Relaxed structures: P213 PdGa(110) on F-43m GaP(110)

2 cells of PdGa(110) on 3 of GaP(110), with [1-10] along [1-1-2]; the film is strained by −3.7% and −3.7% in the plane and +4.4% along its normal. The learned potential PET-MAD placed the film on the substrate, for up to three pairs of terminations. DFT then relaxed up to 6 Å on each side of the interface, with the rest of the substrate held and the rest of the film rigid, and the same atoms of each slab alone.

The interface (62 Ga, 30 P and 32 Pd atoms), relaxed in r2SCAN+rVV10:
124
Lattice="3.8427 5.4344 0 -7.6854 5.4344 0 0 0 46.08" pbc="T T F"
P -0.006 1.202 6.657
P -3.849 6.637 6.657
P -0.006 6.637 6.657
Ga -1.927 2.338 7.257
Ga -5.77 7.773 7.257
Ga -1.927 7.773 7.257
Ga 0 0.001 8.707
Ga -3.843 5.435 8.707
Ga -0.001 5.435 8.707
P -5.766 4.078 8.793
P -1.923 4.078 8.793
P 1.919 4.078 8.793
P -0.001 1.336 10.684
Ga -1.92 2.704 10.721
P -3.843 6.77 10.684
P -0.001 6.77 10.684
Ga -5.763 8.138 10.721
Ga -1.92 8.138 10.721
Ga 0 0 12.62
P -5.764 4.076 12.62
P -1.921 4.076 12.62
P 1.921 4.076 12.62
Ga -3.843 5.434 12.62
Ga 0 5.434 12.62
P 0 1.359 14.541
Ga -1.921 2.717 14.541
Ga 1.921 2.717 14.541
P -3.843 6.793 14.541
P 0 6.793 14.541
Ga -1.921 8.152 14.541
Ga 0 0 16.463
P -5.764 4.076 16.463
P -1.921 4.076 16.463
P 1.921 4.076 16.463
Ga -3.843 5.434 16.463
Ga 0 5.434 16.463
P 0 1.359 18.384
Ga -1.921 2.717 18.384
Ga 1.921 2.717 18.384
P -3.843 6.793 18.384
P 0 6.793 18.384
Ga -1.921 8.152 18.384
P -1.923 4.1 20.239
P 1.926 4.067 20.305
Ga -3.85 5.443 20.336
Ga 0.006 5.425 20.293
Ga 3.842 5.433 20.328
P -1.925 9.512 20.302
Ga -1.927 2.696 22.081
P -0.005 6.793 22.193
Ga -5.744 8.136 22.219
Ga -1.931 8.14 22.204
P 0.007 1.354 22.274
P -3.836 6.77 22.308
P -1.937 4.1 23.929
P -5.808 4.121 24.096
P 1.93 4.093 24.096
Ga 0.016 5.474 24.147
Ga -0.077 0.17 24.36
Ga -3.908 5.56 24.392
Ga -1.708 2.432 25.554
Ga -1.168 8.248 25.823
Ga 1.679 2.933 26.143
Pd -3.574 9.196 26.262
Ga -2.028 5.567 26.376
Pd 0.293 6.444 26.439
Pd 0.175 1.074 26.711
Pd -4.264 6.502 26.852
Pd -0.449 3.789 27.316
Pd -3.367 3.766 27.521
Ga -5.831 4.852 27.912
Pd 2.047 4.82 28.063
Pd -1.814 7.673 28.207
Ga -1.829 1.89 28.266
Ga -4.131 8.352 28.735
Ga -0.208 5.697 28.913
Ga -3.167 5.688 29.221
Ga 0.702 2.905 29.3
Ga -0.148 0.205 29.828
Pd -5.48 6.45 29.921
Ga -4.014 2.982 29.959
Pd -1.659 3.768 30.026
Pd 1.489 6.484 30.739
Pd -2.403 9.221 30.701
Pd 2.426 3.745 30.967
Pd -1.435 6.488 30.997
Pd 0.123 2.17 31.72
Pd -3.719 4.887 31.72
Ga 0.087 4.659 31.811
Ga -3.756 7.376 31.811
Ga -2.174 2.954 32.441
Ga -6.017 5.671 32.441
Ga 2.626 5.647 32.861
Ga -1.217 8.364 32.861
Ga 1.773 2.953 33.507
Ga -2.07 5.67 33.507
Pd 0.299 6.468 33.593
Pd -3.544 9.185 33.593
Pd -0.464 3.776 34.274
Pd -4.306 6.494 34.274
Pd 0.485 1.035 34.598
Pd -3.357 3.753 34.598
Pd 2.042 4.859 35.302
Pd -1.801 7.576 35.302
Ga -1.827 1.915 35.402
Ga -5.67 4.632 35.402
Ga -0.232 5.679 36.051
Ga -4.075 8.396 36.051
Ga 0.686 2.928 36.437
Ga -3.157 5.645 36.437
Pd -1.643 3.765 37.059
Pd -5.485 6.483 37.059
Ga -0.185 0.208 37.194
Ga -4.027 2.925 37.194
Pd 1.444 6.508 37.898
Pd -2.399 9.225 37.898
Pd 2.386 3.717 38.155
Pd -1.456 6.434 38.155
Pd 0.061 2.176 38.834
Pd -3.781 4.894 38.834
Ga 0.15 4.668 38.953
Ga -3.693 7.385 38.953
Ga -2.224 3.042 39.531
Ga -6.066 5.759 39.531

The strained slab of P213 PdGa(110) alone (32 Ga and 32 Pd atoms), relaxed in r2SCAN+rVV10:
64
Lattice="3.8427 5.4344 0 -7.6854 5.4344 0 0 0 26.88" pbc="T T F"
Ga 2.478 5.494 6.469
Ga -1.364 8.212 6.469
Ga 1.766 2.814 7.048
Ga -2.076 5.532 7.049
Pd 0.263 6.436 7.221
Pd -3.58 9.153 7.22
Pd -0.424 3.769 7.933
Pd -4.267 6.486 7.933
Pd 0.444 0.993 8.11
Pd -3.398 3.71 8.111
Ga -1.841 1.931 8.871
Ga -5.684 4.648 8.871
Pd 2.02 4.838 8.977
Pd -1.823 7.555 8.977
Ga -0.258 5.654 9.644
Ga -4.101 8.371 9.644
Ga 0.684 2.863 10.033
Ga -3.159 5.581 10.033
Ga -0.146 0.191 10.69
Ga -3.989 2.909 10.69
Pd -1.635 3.717 10.76
Pd -5.478 6.434 10.76
Pd 1.466 6.458 11.491
Pd -2.376 9.175 11.491
Pd 2.401 3.714 11.795
Pd -1.442 6.432 11.795
Pd 0.119 2.125 12.506
Pd -3.724 4.843 12.506
Ga 0.082 4.614 12.598
Ga -3.761 7.332 12.598
Ga -2.179 2.91 13.228
Ga -6.022 5.627 13.228
Ga 2.622 5.602 13.648
Ga -1.221 8.319 13.648
Ga 1.768 2.908 14.293
Ga -2.074 5.625 14.293
Pd 0.295 6.424 14.379
Pd -3.548 9.141 14.379
Pd -0.468 3.732 15.06
Pd -4.311 6.449 15.06
Pd 0.481 0.991 15.385
Pd -3.362 3.708 15.385
Pd 2.037 4.814 16.088
Pd -1.806 7.531 16.088
Ga -1.832 1.87 16.189
Ga -5.675 4.588 16.189
Ga -0.237 5.634 16.837
Ga -4.08 8.352 16.837
Ga 0.681 2.884 17.223
Ga -3.162 5.601 17.223
Pd -1.647 3.721 17.845
Pd -5.49 6.438 17.845
Ga -0.189 0.164 17.981
Ga -4.032 2.881 17.981
Pd 1.439 6.463 18.685
Pd -2.403 9.181 18.685
Pd 2.382 3.673 18.942
Pd -1.461 6.39 18.942
Pd 0.057 2.132 19.621
Pd -3.786 4.849 19.621
Ga 0.146 4.623 19.74
Ga -3.697 7.341 19.74
Ga -2.228 2.997 20.318
Ga -6.071 5.715 20.318

The interface (62 Ga, 30 P and 32 Pd atoms), relaxed in r2SCAN+rVV10:
124
Lattice="3.8427 5.4344 0 -7.6854 5.4344 0 0 0 46.08" pbc="T T F"
P -0.006 1.202 6.713
P -3.849 6.637 6.713
P -0.006 6.637 6.713
Ga -1.927 2.338 7.313
Ga -5.77 7.773 7.313
Ga -1.927 7.773 7.313
Ga 0 0.001 8.762
P -5.766 4.078 8.848
P -1.923 4.078 8.848
P 1.919 4.078 8.848
Ga -3.843 5.435 8.762
Ga -0.001 5.435 8.762
P -0.001 1.336 10.739
P -3.843 6.77 10.739
P -0.001 6.77 10.739
Ga -1.92 2.704 10.777
Ga -5.763 8.138 10.777
Ga -1.92 8.138 10.777
Ga 0 0 12.675
P -5.764 4.076 12.675
P -1.921 4.076 12.675
P 1.921 4.076 12.675
Ga -3.843 5.434 12.675
Ga 0 5.434 12.675
P 0 1.359 14.597
Ga -1.921 2.717 14.597
Ga 1.921 2.717 14.597
P -3.843 6.793 14.597
P 0 6.793 14.597
Ga -1.921 8.152 14.597
Ga 0 0 16.518
P -5.764 4.076 16.518
P -1.921 4.076 16.518
P 1.921 4.076 16.518
Ga -3.843 5.434 16.518
Ga 0 5.434 16.518
P 0 1.359 18.439
Ga -1.921 2.717 18.439
Ga 1.921 2.717 18.439
P -3.843 6.793 18.439
P 0 6.793 18.439
Ga -1.921 8.152 18.439
P -5.769 4.081 20.34
P 1.919 4.097 20.315
Ga 0.005 0.008 20.383
P -1.919 4.064 20.382
Ga -3.841 5.423 20.365
Ga -0.012 5.439 20.359
Ga -5.768 8.072 22.125
Ga -1.9 2.667 22.287
P -3.833 6.765 22.29
P -0.031 6.835 22.267
Ga -1.967 8.189 22.272
P 0.007 1.318 22.357
P 2.051 4.111 23.955
Ga -0.002 5.257 23.961
P -1.925 9.43 24.222
P -1.913 3.969 24.289
Ga -3.953 5.454 24.26
Ga -7.565 5.529 24.442
Ga 1.718 2.704 25.797
Pd 1.58 5.345 26.009
Ga -2.146 5.676 26.1
Pd -2.244 8.095 26.082
Pd -0.713 3.693 26.571
Pd -4.457 6.409 26.68
Pd 0.281 0.97 26.81
Pd -3.579 3.669 26.981
Ga -1.941 1.78 27.635
Ga -5.835 4.566 27.677
Pd -0.46 6.424 27.746
Pd -4.364 9.149 27.724
Ga 1.008 4.514 28.372
Ga -2.825 7.301 28.465
Ga -1.898 4.51 28.795
Ga -5.725 7.229 28.776
Ga 3.538 5.559 29.405
Pd -0.335 2.602 29.459
Pd -4.171 5.333 29.528
Ga -0.294 8.275 29.452
Pd 1.225 6.433 30.241
Pd -2.619 9.184 30.259
Pd 2.169 3.708 30.527
Pd -1.664 6.425 30.552
Pd -2.411 3.722 31.247
Ga -0.052 4.527 31.342
Pd -6.255 6.45 31.256
Ga -3.895 7.263 31.346
Ga -0.892 1.84 31.965
Ga -4.734 4.557 31.965
Ga 0.047 7.264 32.385
Ga -3.796 9.981 32.385
Ga 1.634 2.844 33.031
Ga -2.209 5.561 33.031
Pd 1.597 5.343 33.117
Pd -2.246 8.061 33.117
Pd -0.687 3.727 33.855
Pd -4.529 6.444 33.855
Pd 0.256 0.993 34.117
Pd -3.586 3.71 34.117
Pd -0.501 6.453 34.843
Pd -4.344 9.17 34.843
Ga -1.983 1.822 34.928
Ga -5.826 4.54 34.928
Ga 1.023 4.576 35.602
Ga -2.82 7.293 35.602
Ga -1.871 4.555 35.983
Ga -5.714 7.272 35.983
Pd -0.314 2.616 36.642
Pd -4.157 5.333 36.642
Ga 3.526 5.549 36.626
Ga -0.317 8.266 36.626
Pd 1.234 6.472 37.45
Pd -2.609 9.189 37.45
Pd 2.11 3.723 37.776
Pd -1.733 6.44 37.776
Pd -2.407 3.751 38.406
Pd -6.25 6.469 38.406
Ga -0.071 4.625 38.559
Ga -3.913 7.342 38.559
Ga -0.793 2.027 39.178
Ga -4.635 4.744 39.178
Ga 3.481 4.936 39.438
Ga -0.361 7.653 39.438

The strained slab of P213 PdGa(110) alone (32 Ga and 32 Pd atoms), relaxed in r2SCAN+rVV10:
64
Lattice="3.8427 5.4344 0 -7.6854 5.4344 0 0 0 26.88" pbc="T T F"
Ga 1.572 2.735 6.623
Ga -2.271 5.455 6.625
Pd 1.586 5.21 6.834
Pd -2.255 7.931 6.836
Pd -0.679 3.685 7.435
Pd -4.522 6.4 7.435
Pd 0.241 0.925 7.699
Pd -3.601 3.645 7.702
Ga -2.006 1.781 8.324
Ga -5.849 4.498 8.337
Pd -0.526 6.372 8.423
Pd -4.371 9.088 8.421
Ga 0.999 4.525 9.171
Ga -2.845 7.242 9.171
Ga -1.924 4.483 9.533
Ga -5.769 7.2 9.532
Ga 3.518 5.518 10.146
Ga -0.322 8.235 10.149
Pd -0.359 2.581 10.255
Pd -4.2 5.299 10.257
Pd 1.209 6.416 10.979
Pd -2.634 9.134 10.977
Pd 2.164 3.676 11.277
Pd -1.679 6.395 11.277
Pd -2.438 3.7 11.992
Pd -6.281 6.417 11.991
Ga -0.069 4.505 12.1
Ga -3.911 7.223 12.101
Ga -0.911 1.814 12.711
Ga -4.754 4.531 12.711
Ga 0.027 7.237 13.131
Ga -3.815 9.955 13.131
Ga 1.614 2.818 13.776
Ga -2.229 5.535 13.776
Pd 1.577 5.317 13.862
Pd -2.265 8.034 13.862
Pd -0.706 3.7 14.601
Pd -4.549 6.418 14.601
Pd 0.237 0.967 14.863
Pd -3.606 3.684 14.863
Pd -0.521 6.427 15.589
Pd -4.364 9.144 15.589
Ga -2.003 1.796 15.674
Ga -5.846 4.513 15.674
Ga 1.003 4.55 16.348
Ga -2.84 7.267 16.348
Ga -1.891 4.529 16.728
Ga -5.734 7.246 16.728
Pd -0.333 2.589 17.388
Pd -4.176 5.307 17.388
Ga 3.506 5.523 17.372
Ga -0.337 8.24 17.372
Pd 1.214 6.446 18.195
Pd -2.629 9.163 18.195
Pd 2.09 3.697 18.522
Pd -1.753 6.414 18.522
Pd -2.427 3.725 19.152
Pd -6.269 6.442 19.152
Ga -0.09 4.598 19.305
Ga -3.933 7.316 19.305
Ga -0.812 2.001 19.924
Ga -4.655 4.718 19.924
Ga 3.462 4.91 20.183
Ga -0.381 7.627 20.183

The interface (62 Ga, 30 P and 32 Pd atoms), relaxed in r2SCAN+rVV10:
124
Lattice="3.8427 5.4344 0 -7.6854 5.4344 0 0 0 46.08" pbc="T T F"
P -0.006 1.202 6.658
P -3.849 6.637 6.658
P -0.006 6.637 6.658
Ga -1.927 2.338 7.258
Ga -5.77 7.773 7.258
Ga -1.927 7.773 7.258
Ga 0 0.001 8.708
Ga -3.843 5.435 8.708
Ga -0.001 5.435 8.708
P -5.766 4.078 8.794
P -1.923 4.078 8.794
P 1.919 4.078 8.794
P -0.001 1.336 10.685
Ga -1.92 2.704 10.722
P -3.843 6.77 10.685
P -0.001 6.77 10.685
Ga -5.763 8.138 10.722
Ga -1.92 8.138 10.722
Ga 0 0 12.621
P -5.764 4.076 12.621
P -1.921 4.076 12.621
P 1.921 4.076 12.621
Ga -3.843 5.434 12.621
Ga 0 5.434 12.621
P 0 1.359 14.543
Ga -1.921 2.717 14.543
Ga 1.921 2.717 14.543
P -3.843 6.793 14.543
P 0 6.793 14.543
Ga -1.921 8.152 14.543
Ga 0 0 16.464
P -5.764 4.076 16.464
P -1.921 4.076 16.464
P 1.921 4.076 16.464
Ga -3.843 5.434 16.464
Ga 0 5.434 16.464
P 0 1.359 18.385
Ga -1.921 2.717 18.385
Ga 1.921 2.717 18.385
P -3.843 6.793 18.385
P 0 6.793 18.385
Ga -1.921 8.152 18.385
P -5.74 4.099 20.28
P -1.923 4.08 20.318
P 1.911 4.054 20.318
Ga -0.002 5.44 20.32
Ga -3.816 5.454 20.325
Ga -3.856 10.835 20.268
P -0.049 1.371 22.132
Ga -5.738 8.018 22.166
Ga -1.9 8.22 22.216
Ga -1.946 2.738 22.254
P -3.761 6.8 22.267
P -0.001 6.792 22.262
P -5.747 4.35 23.988
Ga 3.673 5.47 24.02
P 1.918 3.864 24.123
Ga 0.035 5.321 24.117
P -1.951 4.034 24.245
Ga -3.735 5.64 24.353
Ga 2.225 6.409 25.845
Ga -1.879 8.615 25.946
Ga -4.97 8.512 26.233
Ga -0.749 6.391 26.301
Pd -3.345 6.701 26.622
Ga -1.869 3.551 26.667
Pd 0.612 4.304 27.006
Ga -5.688 6 26.965
Pd -0.124 1.608 27.722
Pd -4.076 4.148 27.706
Pd -3.186 9.575 27.881
Pd 0.905 7.026 28.018
Pd -1.548 5.361 28.582
Pd -5.394 8.062 28.744
Ga 2.332 5.149 28.795
Ga -1.601 7.819 28.805
Ga 0.001 3.462 29.43
Ga -3.822 6.13 29.368
Ga -6.738 6.106 29.841
Ga -2.882 3.438 29.859
Ga 0.102 6.151 30.442
Ga -3.738 8.854 30.506
Pd -1.369 1.532 30.586
Pd -5.228 4.232 30.55
Pd 1.711 4.268 31.293
Pd -2.115 6.954 31.29
Pd -1.177 4.242 31.555
Pd -5.02 6.96 31.555
Pd -3.458 2.65 32.295
Pd -7.301 5.367 32.295
Ga 0.347 2.422 32.386
Ga -3.495 5.139 32.386
Ga 1.929 6.151 33.016
Ga -1.914 8.869 33.016
Ga -0.956 6.127 33.437
Ga -4.799 8.844 33.437
Ga -1.809 3.433 34.082
Ga -5.652 6.15 34.082
Pd 0.56 4.231 34.168
Pd -3.283 6.948 34.168
Pd -0.207 1.54 34.859
Pd -4.05 4.257 34.859
Pd 0.745 6.945 35.175
Pd -3.098 9.662 35.175
Pd -1.535 5.346 35.868
Pd -5.378 8.063 35.868
Ga 2.274 5.122 36.003
Ga -1.568 7.839 36.003
Ga 0.023 3.446 36.621
Ga -3.82 6.163 36.621
Ga -2.877 3.394 36.968
Ga -6.72 6.111 36.968
Pd -1.369 1.54 37.684
Pd -5.212 4.258 37.684
Ga 0.099 6.129 37.804
Ga -3.744 8.846 37.804
Pd 1.694 4.281 38.435
Pd -2.149 6.999 38.435
Pd -1.243 4.249 38.706
Pd -5.086 6.967 38.706
Pd -3.488 2.687 39.287
Pd -7.331 5.404 39.287
Ga 0.311 2.444 39.466
Ga -3.532 5.161 39.466

The strained slab of P213 PdGa(110) alone (32 Ga and 32 Pd atoms), relaxed in r2SCAN+rVV10:
64
Lattice="3.8427 5.4344 0 -7.6854 5.4344 0 0 0 26.88" pbc="T T F"
Ga 2.342 5.699 6.794
Ga -1.505 8.419 6.793
Ga -1.012 5.912 6.933
Ga -4.857 8.626 6.932
Ga -1.802 3.35 7.536
Ga -5.645 6.066 7.536
Pd 0.559 4.168 7.681
Pd -3.284 6.885 7.681
Pd -0.134 1.518 8.368
Pd -3.977 4.235 8.368
Pd 0.75 6.935 8.629
Pd -3.094 9.652 8.628
Pd -1.545 5.357 9.447
Pd -5.388 8.075 9.447
Ga 2.278 5.128 9.554
Ga -1.565 7.846 9.553
Ga 0.015 3.427 10.147
Ga -3.828 6.144 10.147
Ga -2.888 3.404 10.544
Ga -6.73 6.121 10.543
Ga 0.112 6.145 11.207
Ga -3.731 8.862 11.207
Pd -1.374 1.529 11.279
Pd -5.217 4.246 11.278
Pd 1.727 4.266 12.03
Pd -2.115 6.983 12.03
Pd -1.17 4.246 12.276
Pd -5.013 6.964 12.276
Pd -3.451 2.654 13.016
Pd -7.294 5.371 13.016
Ga 0.354 2.426 13.107
Ga -3.488 5.143 13.107
Ga 1.937 6.156 13.737
Ga -1.906 8.873 13.737
Ga -0.948 6.131 14.158
Ga -4.791 8.848 14.158
Ga -1.802 3.437 14.803
Ga -5.644 6.154 14.803
Pd 0.567 4.235 14.889
Pd -3.276 6.952 14.889
Pd -0.2 1.544 15.58
Pd -4.043 4.261 15.58
Pd 0.752 6.949 15.896
Pd -3.091 9.666 15.896
Pd -1.528 5.35 16.588
Pd -5.371 8.067 16.588
Ga 2.282 5.126 16.724
Ga -1.561 7.843 16.724
Ga 0.03 3.45 17.342
Ga -3.812 6.167 17.342
Ga -2.87 3.398 17.689
Ga -6.713 6.115 17.689
Pd -1.362 1.545 18.405
Pd -5.205 4.262 18.405
Ga 0.107 6.133 18.525
Ga -3.736 8.85 18.525
Pd 1.701 4.286 19.156
Pd -2.142 7.003 19.156
Pd -1.236 4.254 19.427
Pd -5.078 6.971 19.427
Pd -3.481 2.691 20.008
Pd -7.324 5.408 20.008
Ga 0.318 2.448 20.186
Ga -3.525 5.165 20.186
